Relaxed structures: HfB2 on BeTe(110)

The contact is strained to fit the semiconductor's face, in one or more orientations, and the learned potential PET-MAD chose the terminations. DFT then relaxed each cell, with the semiconductor's middle held.

A periodic cell with two interfaces (B61Be42Hf36Te47), relaxed in r2SCAN:
186
Lattice="4.0024 5.6602 0 -8.0047 5.6602 0 4.6434 -1.625 47.041" pbc="T T T"
Be -2.001 2.83 0
Be 2.001 2.83 0
Te -4.002 4.245 0
Te 0 4.245 0
Be -2.001 8.49 0
Te -4.002 9.905 0
Be -4.002 5.66 2.001
Be 0 5.66 2.001
Be 4.002 5.66 2.001
Te -6.003 7.075 2.001
Te -2.001 7.075 2.001
Te 2.001 7.075 2.001
Be -2.001 2.83 4.002
Be 2.001 2.83 4.002
Te -4.002 4.245 4.002
Te 0 4.245 4.002
Be -2.001 8.49 4.002
Te -4.002 9.905 4.002
Be -4.002 5.66 6.004
Be 0 5.66 6.004
Be 4.002 5.66 6.004
Te -6.003 7.075 6.004
Te -2.001 7.075 6.004
Te 2.001 7.075 6.004
Be -2.018 2.837 7.968
Be 1.994 2.831 8.015
Te -0.016 4.242 7.988
Te -3.998 4.268 8.002
Be -1.99 8.496 8.032
Te -3.999 9.905 8.015
Te 1.972 7.008 9.932
Te 2.009 1.415 10.02
Be -0.054 5.646 9.991
Be -3.974 5.691 10.007
Be 4.014 5.669 10.014
Te -1.989 7.129 10.084
Be -2.059 3.147 11.431
Be 1.955 2.858 11.988
Te -0.052 4.225 11.964
Te 3.988 4.299 12.043
Te -3.939 4.396 12.046
Be -1.921 8.692 12.023
Te 1.944 1.57 14.187
Be 4.064 5.562 14.212
Te 1.689 6.232 14.384
Te -1.955 8.465 14.606
Te -1.649 4.317 15.169
B 3.132 5.176 15.876
Hf 3.379 2.841 16.643
Hf 1.362 0.004 16.68
Hf -1.262 1.868 16.729
Hf -4.06 3.745 16.747
Hf 0.778 4.734 16.72
Hf -1.96 6.682 16.796
B 1.033 2.387 17.61
B 3.05 5.216 17.62
B -4.284 6.132 17.598
B 0.349 7.113 17.625
B -1.645 4.272 17.673
B -2.329 9.008 17.703
B 2.375 1.435 18.495
B -0.295 3.33 18.522
B 4.359 4.27 18.526
B -2.983 5.205 18.511
B 1.698 6.171 18.524
B -0.981 8.053 18.559
Hf 0.043 0.98 19.42
Hf -2.645 2.851 19.42
Hf 2.032 3.792 19.409
Hf -5.312 4.753 19.421
Hf -0.629 5.692 19.42
Hf -3.316 7.573 19.418
B 2.366 1.444 20.334
B -0.308 3.333 20.334
B 4.348 4.286 20.342
B -2.97 5.212 20.336
B 1.704 6.158 20.339
B -0.97 8.049 20.362
B 1.031 2.388 21.24
B -1.641 4.276 21.248
B 3.03 5.218 21.248
B -4.307 6.16 21.243
B -2.312 8.995 21.25
B 0.363 7.106 21.253
Hf 1.363 0.034 22.139
Hf -1.309 1.92 22.139
Hf 3.361 2.859 22.138
Hf -3.974 3.803 22.141
Hf 0.694 4.75 22.138
Hf -1.972 6.636 22.14
B 1.028 2.39 23.045
B -1.639 4.277 23.048
B -4.31 6.164 23.048
B 3.029 5.221 23.05
B 0.363 7.104 23.053
B -2.309 8.995 23.051
B 2.36 1.449 23.952
B -0.307 3.333 23.956
B 4.362 4.277 23.957
B -2.972 5.218 23.955
B 1.695 6.162 23.961
B -0.972 8.049 23.958
Hf 0.026 0.973 24.868
Hf -2.639 2.864 24.869
Hf 2.028 3.807 24.868
Hf -5.309 4.749 24.865
Hf -0.64 5.691 24.872
Hf -3.306 7.579 24.864
B 2.358 1.45 25.754
B -0.306 3.333 25.761
B 4.363 4.275 25.76
B -2.973 5.22 25.751
B 1.698 6.159 25.767
B -0.972 8.05 25.761
B -4.304 6.165 26.64
B 1.014 2.399 26.665
B -1.636 4.27 26.671
B 3.029 5.22 26.669
B 0.364 7.106 26.675
B -2.302 8.991 26.669
Hf 1.355 0.035 27.577
Hf -1.304 1.909 27.607
Hf 3.357 2.868 27.586
Hf -3.968 3.812 27.588
Hf 0.704 4.745 27.598
Hf -1.979 6.631 27.582
B 3.691 0.511 28.44
B 1.027 2.385 28.493
B 5.694 3.329 28.501
B -1.642 4.281 28.499
B 3.03 5.21 28.504
B 0.381 7.108 28.483
B 2.349 1.461 29.285
B -0.968 8.046 29.332
B -0.291 3.311 29.424
B 4.382 4.263 29.41
B -2.988 5.237 29.379
B 1.688 6.156 29.385
Hf 2.713 -0.832 30.225
Hf 4.624 1.873 30.256
Hf 2.045 3.768 30.349
Hf -0.608 5.692 30.275
Hf 4.059 6.558 30.337
Hf 1.407 8.516 30.312
Be -0.241 3.328 31.327
Te -1.022 8.144 31.875
Te 2.614 1.119 32.336
Te -1.729 4.514 32.677
Te 2.537 5.817 32.794
Be 0.747 4.162 32.937
Be 2.718 1.423 34.999
Te 0.679 2.748 35.013
Te 4.711 2.763 34.954
Be 2.662 6.942 35.063
Te 0.602 8.247 35.1
Be -1.415 7.166 35.592
Te 2.657 -0.153 36.938
Be 4.68 4.057 37.013
Te 2.685 5.474 37.019
Be -3.409 4.024 37.053
Be 0.681 4.074 37.05
Te -1.383 5.385 37.114
Be 2.658 1.208 39.003
Te 0.659 2.629 39.032
Te 4.653 2.643 39.03
Be 2.649 6.878 39.029
Be -1.373 6.872 39.073
Te 0.627 8.278 39.054
Te 2.642 -0.21 41.037
Be -3.361 4.035 41.037
Be 0.641 4.035 41.037
Be 4.643 4.035 41.037
Te -1.36 5.45 41.037
Te 2.642 5.45 41.037
Be 2.642 1.205 43.039
Te 0.641 2.62 43.039
Te 4.643 2.62 43.039
Be -1.36 6.865 43.039
Be 2.642 6.865 43.039
Te 0.641 8.28 43.039
Te 2.642 -0.21 45.04
Be -3.361 4.035 45.04
Be 0.641 4.035 45.04
Be 4.643 4.035 45.04
Te -1.36 5.45 45.04
Te 2.642 5.45 45.04

A periodic cell with two interfaces (B80Be47Hf50Te54), relaxed in r2SCAN:
231
Lattice="0 5.6602 0 -16.0094 0 0 -3.4809 1.8988 43.0766" pbc="T T T"
Be -14.008 2.83 0
Be -10.006 2.83 0
Be -6.003 2.83 0
Be -2.001 2.83 0
Te -12.007 4.245 0
Te -8.005 4.245 0
Te -4.002 4.245 0
Te 0 4.245 0
Te -14.008 1.415 2.001
Te -10.006 1.415 2.001
Te -6.003 1.415 2.001
Te -2.001 1.415 2.001
Be -16.009 5.66 2.001
Be -12.007 5.66 2.001
Be -8.005 5.66 2.001
Be -4.002 5.66 2.001
Be -14.008 2.83 4.002
Be -10.006 2.83 4.002
Be -6.003 2.83 4.002
Be -2.001 2.83 4.002
Te -16.009 4.245 4.002
Te -12.007 4.245 4.002
Te -8.005 4.245 4.002
Te -4.002 4.245 4.002
Te -14.008 1.415 6.003
Te -10.006 1.415 6.003
Te -6.003 1.415 6.003
Te -2.001 1.415 6.003
Be -16.009 5.66 6.003
Be -12.007 5.66 6.003
Be -8.005 5.66 6.003
Be -4.002 5.66 6.003
Be -14.022 2.848 7.945
Be -2.023 2.854 7.935
Te -16.028 4.231 7.957
Te -11.982 4.208 8.012
Te -8.003 4.173 8.033
Te -4.04 4.218 7.996
Be -9.999 2.762 8.1
Be -6.009 2.766 8.098
Be -16.052 6.058 9.437
Be -12.057 5.958 9.611
Be -3.96 5.962 9.588
Be -8.002 5.811 9.736
Te -14.053 1.53 9.937
Te -2.023 1.586 9.959
Te -6.005 1.334 10.282
Te -9.984 1.352 10.261
Te -7.791 3.845 12.801
Be -9.571 2.074 13.041
Be -6.097 2.054 13.015
Te -4.198 3.664 12.981
Te -11.231 3.908 12.98
Te -15.646 3.281 13.104
Te -13.037 0.944 13.168
Te -1.696 6.045 13.168
Hf -9.476 4.917 15.142
Hf -6.239 4.917 15.144
Hf -11.113 2.035 15.215
Hf -7.864 2.027 15.18
Hf -4.659 2.03 15.266
Hf -14.308 2.096 15.319
Hf -1.435 2.134 15.28
Hf -12.691 4.867 15.297
Hf -3.075 4.915 15.308
Hf -15.918 4.957 15.296
B -9.47 3.01 16.825
B -6.281 3.013 16.839
B -7.872 3.948 16.823
B -7.874 5.829 16.828
B -12.681 1.108 16.916
B -9.471 1.108 16.858
B -6.28 1.103 16.87
B -3.073 1.139 16.923
B -15.896 1.16 16.929
B -12.668 3.002 16.899
B -3.084 3.026 16.92
B -15.888 3.067 16.939
B -11.065 3.934 16.872
B -4.688 3.945 16.885
B -14.295 3.973 16.94
B -1.475 3.989 16.922
B -11.072 5.83 16.86
B -4.689 5.834 16.888
B -14.283 5.862 16.937
B -1.479 5.895 16.939
Hf -17.493 2.086 18.63
Hf -14.279 2.079 18.625
Hf -11.065 2.064 18.591
Hf -7.88 2.063 18.567
Hf -4.689 2.072 18.599
Hf -15.886 4.918 18.634
Hf -12.672 4.899 18.61
Hf -9.47 4.889 18.569
Hf -6.287 4.891 18.581
Hf -3.088 4.908 18.616
B -15.886 1.13 20.331
B -12.674 1.122 20.319
B -9.474 1.119 20.304
B -6.285 1.121 20.309
B -3.084 1.128 20.326
B -15.884 3.027 20.333
B -12.672 3.018 20.317
B -9.476 3.013 20.301
B -6.286 3.014 20.307
B -3.086 3.02 20.325
B -11.073 3.95 20.311
B -7.88 3.948 20.298
B -17.491 3.961 20.333
B -14.28 3.959 20.33
B -4.686 3.952 20.312
B -14.277 5.85 20.329
B -11.072 5.845 20.308
B -7.88 5.846 20.297
B -4.688 5.848 20.314
B -17.49 5.856 20.333
Hf -17.489 2.071 22.035
Hf -14.28 2.072 22.033
Hf -11.076 2.072 22.02
Hf -7.88 2.07 22.017
Hf -4.684 2.07 22.026
Hf -15.884 4.901 22.035
Hf -12.675 4.902 22.027
Hf -9.477 4.9 22.019
Hf -6.284 4.899 22.019
Hf -3.084 4.9 22.032
B -15.884 1.119 23.742
B -12.679 1.125 23.736
B -9.48 1.129 23.73
B -6.282 1.124 23.733
B -3.081 1.117 23.739
B -15.885 3.014 23.741
B -12.679 3.019 23.735
B -9.48 3.025 23.728
B -6.282 3.017 23.733
B -3.079 3.013 23.739
B -17.488 3.948 23.741
B -14.281 3.952 23.736
B -11.078 3.958 23.732
B -7.881 3.956 23.73
B -4.683 3.951 23.734
B -17.487 5.84 23.741
B -14.283 5.846 23.738
B -4.68 5.844 23.736
B -11.08 5.852 23.734
B -7.88 5.852 23.732
Hf -11.078 2.081 25.446
Hf -7.882 2.08 25.445
Hf -12.68 4.91 25.447
Hf -9.48 4.918 25.445
Hf -6.282 4.909 25.445
Hf -17.487 2.052 25.46
Hf -14.282 2.06 25.451
Hf -4.681 2.059 25.45
Hf -15.884 4.891 25.453
Hf -3.079 4.89 25.453
B -12.679 3.027 27.139
B -6.283 3.027 27.137
B -9.481 3.071 27.142
B -17.486 3.911 27.142
B -14.274 3.938 27.145
B -4.688 3.937 27.145
B -11.073 3.987 27.147
B -7.889 3.988 27.148
B -15.884 2.979 27.156
B -3.079 2.979 27.157
B -17.486 5.828 27.198
B -14.275 5.843 27.187
B -4.687 5.842 27.187
B -11.078 5.864 27.183
B -7.884 5.863 27.183
B -15.88 6.771 27.184
B -12.669 6.787 27.177
B -9.481 6.798 27.197
B -6.294 6.786 27.174
B -3.083 6.771 27.183
Hf -14.259 2.103 28.807
Hf -4.704 2.102 28.806
Hf -11.075 2.178 28.783
Hf -7.887 2.177 28.782
Hf -15.887 4.807 28.767
Hf -12.676 4.822 28.826
Hf -6.286 4.823 28.826
Hf -3.076 4.808 28.768
Hf -17.486 2.105 28.888
Hf -9.481 4.898 28.874
Be -17.486 4.611 30.998
Te -11.495 6.209 30.998
Te -7.471 6.207 30.998
Te -15.631 6.46 31.038
Te -3.333 6.46 31.037
Te -13.47 3.39 32.986
Te -9.483 3.375 32.978
Te -5.496 3.39 32.986
Te -17.488 3.412 33.117
Be -11.474 2.036 33.21
Be -7.493 2.037 33.211
Be -15.433 2.071 33.252
Be -3.533 2.071 33.252
Be -13.463 4.705 35.032
Be -9.484 4.696 35.02
Be -5.505 4.704 35.032
Be -17.488 4.8 35.117
Te -11.477 6.135 35.075
Te -7.49 6.135 35.075
Te -15.471 6.153 35.085
Te -3.496 6.153 35.085
Be -15.488 1.899 37.073
Be -11.486 1.899 37.073
Be -7.483 1.899 37.073
Be -3.481 1.899 37.073
Te -17.489 3.314 37.073
Te -13.487 3.314 37.073
Te -9.484 3.314 37.073
Te -5.482 3.314 37.073
Be -17.489 4.729 39.074
Be -13.487 4.729 39.074
Be -9.484 4.729 39.074
Be -5.482 4.729 39.074
Te -15.488 6.144 39.074
Te -11.486 6.144 39.074
Te -7.483 6.144 39.074
Te -3.481 6.144 39.074
Be -15.488 1.899 41.075
Be -11.486 1.899 41.075
Be -7.483 1.899 41.075
Be -3.481 1.899 41.075
Te -17.489 3.314 41.075
Te -13.487 3.314 41.075
Te -9.484 3.314 41.075
Te -5.482 3.314 41.075

A periodic cell with two interfaces (B88Be52Hf54Te60), relaxed in r2SCAN:
254
Lattice="8.0047 0 0 0 11.3204 0 3.4083 1.6621 46.7478" pbc="T T T"
Be 2.001 2.83 0
Be 6.003 2.83 0
Te 0 4.245 0
Te 4.002 4.245 0
Be 2.001 8.49 0
Be 6.003 8.49 0
Te 0 9.905 0
Te 4.002 9.905 0
Te 2.001 1.415 2.001
Te 6.003 1.415 2.001
Be 4.002 5.66 2.001
Be 8.005 5.66 2.001
Te 2.001 7.075 2.001
Te 6.003 7.075 2.001
Be 4.002 11.32 2.001
Be 8.005 11.32 2.001
Be 2.001 2.83 4.002
Be 6.003 2.83 4.002
Te 4.002 4.245 4.002
Te 8.005 4.245 4.002
Be 2.001 8.49 4.002
Be 6.003 8.49 4.002
Te 4.002 9.905 4.002
Te 8.005 9.905 4.002
Te 2.001 1.415 6.003
Te 6.003 1.415 6.003
Be 4.002 5.66 6.003
Be 8.005 5.66 6.003
Te 2.001 7.075 6.003
Te 6.003 7.075 6.003
Be 4.002 11.32 6.003
Be 8.005 11.32 6.003
Be 5.994 2.812 8.036
Te 3.996 4.228 8
Te 8.003 4.227 8.002
Be 2.002 8.462 8.044
Be 6.006 8.467 8.046
Te 3.996 9.878 7.988
Te 8.005 9.882 7.992
Be 1.994 2.8 8.058
Be 3.958 0.362 9.519
Be 7.984 0.371 9.526
Be 4.019 6.044 9.531
Be 8.021 6.038 9.542
Te 5.962 1.487 10.097
Te 2.019 7.178 10.137
Te 6.021 7.177 10.133
Te 1.972 1.502 10.151
Te 8.346 5.608 13.54
Te 7.269 2.138 13.617
Te 8.756 9.946 13.555
Te 4.444 6.082 13.735
Te 4.534 9.772 13.666
Be 2.468 4.633 13.916
Be 6.669 11.059 13.995
Te 3.187 2.321 14.368
Hf 8.892 3.632 15.926
Hf 1.602 6.739 15.898
Hf 7.39 8.923 15.92
Hf 8.169 0.613 15.984
Hf 5.854 2.64 16.006
Hf 6.642 5.736 15.952
Hf 4.495 7.852 16.004
Hf 2.336 9.896 15.96
Hf 3.761 4.673 16.12
Hf 5.172 10.964 16.113
B 8.373 5.404 17.644
B 7.887 7.124 17.631
B 9.095 8.506 17.642
B 6.437 0.967 17.713
B 4.701 1.325 17.729
B 1.353 1.967 17.683
B 7.645 2.33 17.695
B 4.228 3.004 17.748
B 2.537 3.335 17.712
B 7.16 4.029 17.659
B 5.46 4.383 17.724
B 2.05 5.056 17.708
B 4.974 6.099 17.699
B 3.269 6.448 17.691
B 6.19 7.474 17.67
B 2.788 8.169 17.672
B 5.704 9.2 17.69
B 4 9.544 17.717
B 8.613 10.211 17.687
B 6.92 10.578 17.709
B 3.499 11.269 17.705
B 1.825 11.586 17.68
Hf 8.844 3.696 19.445
Hf 6.678 5.764 19.433
Hf 1.569 6.799 19.431
Hf 4.488 7.814 19.442
Hf 7.401 8.848 19.433
Hf 2.304 9.878 19.445
Hf 3.021 1.642 19.485
Hf 5.939 2.673 19.465
Hf 3.753 4.733 19.461
Hf 5.213 10.911 19.459
Hf 8.132 11.938 19.453
B 6.427 0.953 21.209
B 4.728 1.303 21.215
B 9.333 1.987 21.213
B 7.638 2.335 21.211
B 4.244 3.018 21.211
B 2.542 3.367 21.211
B 7.154 4.048 21.206
B 5.457 4.397 21.21
B 2.056 5.076 21.209
B 8.366 5.422 21.201
B 4.972 6.105 21.201
B 3.271 6.452 21.204
B 7.881 7.128 21.198
B 6.185 7.479 21.199
B 2.787 8.158 21.202
B 9.094 8.504 21.199
B 5.701 9.186 21.205
B 4 9.533 21.206
B 8.607 10.214 21.204
B 6.911 10.561 21.203
B 3.514 11.244 21.207
B 1.814 11.593 21.208
Hf 3.029 1.643 22.962
Hf 5.94 2.675 22.967
Hf 8.851 3.704 22.966
Hf 3.758 4.737 22.964
Hf 6.67 5.766 22.968
Hf 9.578 6.792 22.966
Hf 4.485 7.819 22.966
Hf 7.397 8.847 22.964
Hf 2.302 9.873 22.962
Hf 5.213 10.904 22.967
Hf 8.122 11.932 22.967
B 6.425 0.957 24.721
B 4.726 1.304 24.723
B 9.336 1.987 24.723
B 7.638 2.334 24.722
B 4.241 3.016 24.722
B 2.545 3.365 24.723
B 7.152 4.044 24.724
B 5.454 4.392 24.729
B 2.06 5.074 24.729
B 8.366 5.422 24.723
B 4.97 6.102 24.724
B 3.273 6.451 24.727
B 7.881 7.13 24.727
B 6.182 7.477 24.727
B 2.788 8.16 24.727
B 9.095 8.507 24.73
B 5.697 9.188 24.729
B 4 9.535 24.723
B 8.611 10.218 24.724
B 6.911 10.566 24.721
B 3.514 11.247 24.722
B 1.817 11.595 24.721
Hf 3.033 1.639 26.478
Hf 5.936 2.678 26.475
Hf 8.853 3.705 26.48
Hf 3.755 4.741 26.488
Hf 6.669 5.766 26.484
Hf 9.58 6.795 26.487
Hf 4.486 7.821 26.484
Hf 7.396 8.847 26.477
Hf 2.302 9.873 26.48
Hf 5.211 10.901 26.479
Hf 8.121 11.931 26.469
B 4.729 1.297 28.235
B 9.331 1.987 28.214
B 7.631 2.33 28.214
B 4.243 3.012 28.241
B 2.545 3.368 28.239
B 7.152 4.049 28.231
B 5.458 4.392 28.238
B 8.374 5.434 28.236
B 4.968 6.107 28.247
B 7.885 7.153 28.244
B 8.606 10.203 28.232
B 6.903 10.543 28.228
B 3.527 11.247 28.241
B 9.829 11.595 28.218
B 6.414 12.266 28.22
B 10.062 5.085 28.253
B 3.264 6.454 28.259
B 6.185 7.49 28.252
B 2.784 8.161 28.261
B 9.093 8.51 28.265
B 5.696 9.183 28.26
B 4.003 9.534 28.251
Hf 8.102 11.918 29.843
Hf 3.018 1.613 29.919
Hf 5.937 2.674 29.941
Hf 8.849 3.683 29.922
Hf 3.766 4.751 29.949
Hf 6.7 5.791 29.913
Hf 9.536 6.795 30.04
Hf 4.486 7.831 29.981
Hf 2.291 9.891 29.958
Hf 5.249 10.897 30.012
Hf 7.399 8.87 30.052
Te 4.673 1.356 32.205
Te 9.006 1.769 32.156
Te 5.714 4.566 32.171
Te 10.011 4.966 32.17
Be 6.891 11.468 32.181
Be 7.421 7.165 32.261
Te 9.411 8.77 32.388
Te 5.43 8.883 32.431
Te 7.514 6.178 34.706
Te 7.267 11.308 34.693
Be 5.478 4.844 34.811
Be 9.599 4.913 34.81
Te 3.558 6.252 34.878
Be 5.242 10.044 34.947
Be 9.316 10.037 34.92
Te 3.259 11.359 34.859
Te 9.418 3.116 36.542
Be 7.404 1.681 36.586
Te 5.411 3.088 36.556
Be 3.383 1.64 36.668
Be 7.421 7.345 36.847
Te 5.416 8.706 36.904
Te 9.405 8.692 36.886
Be 3.436 7.339 36.956
Be 5.408 4.432 38.693
Be 9.401 4.435 38.69
Te 7.403 5.847 38.749
Te 3.414 11.625 38.745
Te 7.423 11.642 38.69
Te 3.402 5.834 38.811
Be 5.427 10.225 38.786
Be 9.412 10.214 38.778
Be 3.408 1.662 40.744
Be 7.411 1.662 40.744
Te 5.41 3.077 40.744
Te 9.412 3.077 40.744
Be 3.408 7.322 40.744
Be 7.411 7.322 40.744
Te 5.41 8.737 40.744
Te 9.412 8.737 40.744
Be 5.41 4.492 42.745
Be 9.412 4.492 42.745
Te 3.408 5.907 42.745
Te 7.411 5.907 42.745
Be 5.41 10.152 42.745
Be 9.412 10.152 42.745
Te 3.408 11.567 42.745
Te 7.411 11.567 42.745
Be 3.408 1.662 44.747
Be 7.411 1.662 44.747
Te 5.41 3.077 44.747
Te 9.412 3.077 44.747
Be 3.408 7.322 44.747
Be 7.411 7.322 44.747
Te 5.41 8.737 44.747
Te 9.412 8.737 44.747

A periodic cell with two interfaces (B64Be33Hf40Te41), relaxed in r2SCAN:
178
Lattice="0 5.6602 0 -12.0071 0 0 -4.5063 1.8957 44.1084" pbc="T T T"
Be -10.006 2.83 0
Be -6.003 2.83 0
Be -2.001 2.83 0
Te -8.005 4.245 0
Te -4.002 4.245 0
Te 0 4.245 0
Te -10.006 1.415 2.001
Te -6.003 1.415 2.001
Te -2.001 1.415 2.001
Be -12.007 5.66 2.001
Be -8.005 5.66 2.001
Be -4.002 5.66 2.001
Be -10.006 2.83 4.002
Be -6.003 2.83 4.002
Be -2.001 2.83 4.002
Te -12.007 4.245 4.002
Te -8.005 4.245 4.002
Te -4.002 4.245 4.002
Te -10.006 1.415 6.003
Te -6.003 1.415 6.003
Te -2.001 1.415 6.003
Be -12.007 5.66 6.003
Be -8.005 5.66 6.003
Be -4.002 5.66 6.003
Be -10.004 2.799 8.046
Be -6.003 2.806 8.038
Be -2.003 2.801 8.04
Te -12.006 4.212 7.993
Te -8.004 4.221 7.998
Te -4.003 4.219 7.995
Be -12.003 6.022 9.515
Be -7.999 6.032 9.525
Be -4.008 6.03 9.518
Te -10.005 1.487 10.134
Te -6.001 1.508 10.126
Te -2 1.482 10.117
Te -7.814 0.632 13.831
Te -12.141 0.836 13.835
Te -2.479 3.309 13.832
Te -10.146 3.736 13.844
Te -4.407 6.046 13.819
Hf -10.301 2.02 16.036
Hf -5.812 4.96 16.039
Hf -13.287 2.069 16.096
Hf -7.296 2.12 16.068
Hf -4.262 2.131 16.052
Hf -11.786 4.848 16.067
Hf -8.784 4.868 16.085
Hf -2.789 4.935 16.061
B -5.788 1.149 17.739
B -4.29 3.986 17.743
B -10.289 5.84 17.744
B -4.296 5.889 17.749
B -11.788 1.096 17.759
B -8.786 1.12 17.767
B -2.796 1.14 17.751
B -11.786 3.007 17.755
B -8.791 3.023 17.758
B -5.785 3.059 17.755
B -2.789 3.06 17.76
B -10.292 3.917 17.761
B -13.291 3.952 17.773
B -7.287 3.969 17.761
B -13.294 5.859 17.767
B -7.289 5.877 17.753
Hf -13.295 2.078 19.498
Hf -10.289 2.072 19.5
Hf -7.287 2.084 19.496
Hf -4.29 2.093 19.496
Hf -11.791 4.905 19.5
Hf -8.789 4.908 19.5
Hf -5.787 4.922 19.498
Hf -2.788 4.913 19.498
B -11.793 1.121 21.242
B -8.789 1.124 21.241
B -5.787 1.131 21.239
B -2.788 1.127 21.241
B -11.791 3.034 21.24
B -8.79 3.033 21.241
B -5.789 3.04 21.241
B -2.787 3.04 21.241
B -13.292 3.955 21.24
B -10.291 3.95 21.245
B -7.289 3.956 21.24
B -4.288 3.96 21.239
B -13.293 5.865 21.241
B -10.29 5.863 21.241
B -7.289 5.868 21.239
B -4.288 5.871 21.24
Hf -13.293 2.081 22.983
Hf -10.291 2.079 22.983
Hf -7.289 2.082 22.984
Hf -4.287 2.084 22.98
Hf -11.792 4.907 22.982
Hf -8.789 4.908 22.98
Hf -5.789 4.913 22.983
Hf -2.788 4.912 22.983
B -11.792 1.123 24.723
B -8.79 1.122 24.724
B -5.788 1.127 24.724
B -2.787 1.129 24.725
B -11.792 3.035 24.723
B -8.79 3.034 24.725
B -5.788 3.038 24.723
B -2.788 3.039 24.724
B -13.294 3.955 24.724
B -10.291 3.951 24.725
B -7.289 3.955 24.724
B -4.288 3.958 24.726
B -13.292 5.868 24.723
B -10.291 5.862 24.725
B -7.29 5.865 24.724
B -4.288 5.87 24.725
Hf -13.292 2.078 26.465
Hf -10.291 2.068 26.463
Hf -7.29 2.071 26.465
Hf -4.288 2.086 26.467
Hf -11.793 4.912 26.465
Hf -8.788 4.907 26.466
Hf -5.788 4.921 26.468
Hf -2.789 4.923 26.464
B -11.791 3.022 28.184
B -8.791 3.008 28.193
B -14.796 3.074 28.186
B -5.787 3.054 28.188
B -10.29 3.918 28.187
B -7.289 3.944 28.19
B -13.296 3.968 28.188
B -4.286 3.986 28.2
B -13.292 5.866 28.226
B -10.29 5.852 28.238
B -7.291 5.859 28.232
B -4.288 5.873 28.236
B -14.795 6.794 28.237
B -11.794 6.781 28.221
B -8.79 6.777 28.23
B -5.786 6.791 28.23
Hf -10.298 2.074 29.928
Hf -7.285 2.139 29.902
Hf -13.295 2.176 29.868
Hf -4.286 2.185 29.865
Hf -11.79 4.808 29.879
Hf -8.794 4.801 29.878
Hf -5.791 4.854 29.928
Hf -14.788 4.905 29.956
Te -4.508 6.226 32.099
Te -12.48 6.336 32.081
Te -8.523 6.408 32.083
Te -14.512 3.392 34.023
Te -10.503 3.372 34.023
Te -6.497 3.377 34.034
Be -12.513 2.073 34.316
Be -8.499 2.069 34.329
Be -4.496 2.073 34.315
Be -14.513 4.713 36.076
Be -10.509 4.711 36.075
Be -6.498 4.712 36.077
Te -12.512 6.129 36.119
Te -8.504 6.122 36.121
Te -4.501 6.133 36.122
Be -12.511 1.896 38.105
Be -8.509 1.896 38.105
Be -4.506 1.896 38.105
Te -14.512 3.311 38.105
Te -10.51 3.311 38.105
Te -6.508 3.311 38.105
Be -14.512 4.726 40.106
Be -10.51 4.726 40.106
Be -6.508 4.726 40.106
Te -12.511 6.141 40.106
Te -8.509 6.141 40.106
Te -4.506 6.141 40.106
Be -12.511 1.896 42.107
Be -8.509 1.896 42.107
Be -4.506 1.896 42.107
Te -14.512 3.311 42.107
Te -10.51 3.311 42.107
Te -6.508 3.311 42.107
